Relaxed structures from a DFT study of a free-standing (001) film of 8 cation layers cut from non-polar orthorhombic (Pbcn) Hf0.5Zr0.5O2; indexed on a 5.0 × 5.7 × 5.2 Å cell, Hf and Zr in alternate planes, bare

They can include metastable forms, forms that only their symmetry keeps from distorting, and reference structures, such as a clean host or a free molecule. Many lattices were held, and may come from another functional. Learned potentials proposed many of the starting structures, and made any amorphous part.

A film (8 Hf, 32 O and 8 Zr atoms), relaxed in r2SCAN+rVV10:
48
Lattice="4.9509 0 0 0 5.6926 0 0 0 34" pbc="T T F"
O 3.519 2.488 7.033
O 3.391 5.341 7.023
Hf 4.49 1.034 7.924
Zr 2.412 3.886 7.879
O 1.13 2.234 8.667
O 0.776 5.101 8.693
O 3.592 0.737 9.657
O 3.277 3.58 9.659
Zr 2.102 1.892 10.471
Hf 4.728 4.751 10.466
O 0.828 0.632 11.426
O 1.04 3.489 11.395
O 3.262 2.284 12.196
O 3.558 5.133 12.169
Hf 4.606 1.075 13.101
Zr 2.192 3.95 13.108
O 1.008 2.304 13.999
O 0.806 5.158 14.029
O 3.493 0.586 14.767
O 3.274 3.44 14.797
Zr 2.11 1.791 15.689
Hf 4.627 4.665 15.691
O 0.753 0.591 16.635
O 1.006 3.444 16.607
O 3.228 2.25 17.393
O 3.479 5.104 17.363
Hf 4.558 1.029 18.308
Zr 2.125 3.903 18.311
O 0.96 2.253 19.202
O 0.74 5.107 19.232
O 3.426 0.534 19.969
O 3.225 3.388 20
Zr 2.041 1.743 20.891
Hf 4.578 4.618 20.898
O 0.672 0.561 21.83
O 0.97 3.409 21.803
O 3.191 2.203 22.605
O 3.402 5.06 22.572
Hf 4.452 0.94 23.533
Zr 2.129 3.8 23.528
O 0.95 2.113 24.341
O 0.638 4.956 24.343
O 3.45 0.589 25.305
O 3.1 3.455 25.332
Zr 1.815 1.804 26.119
Hf 4.689 4.657 26.075
O 0.832 0.352 26.977
O 0.712 3.206 26.966
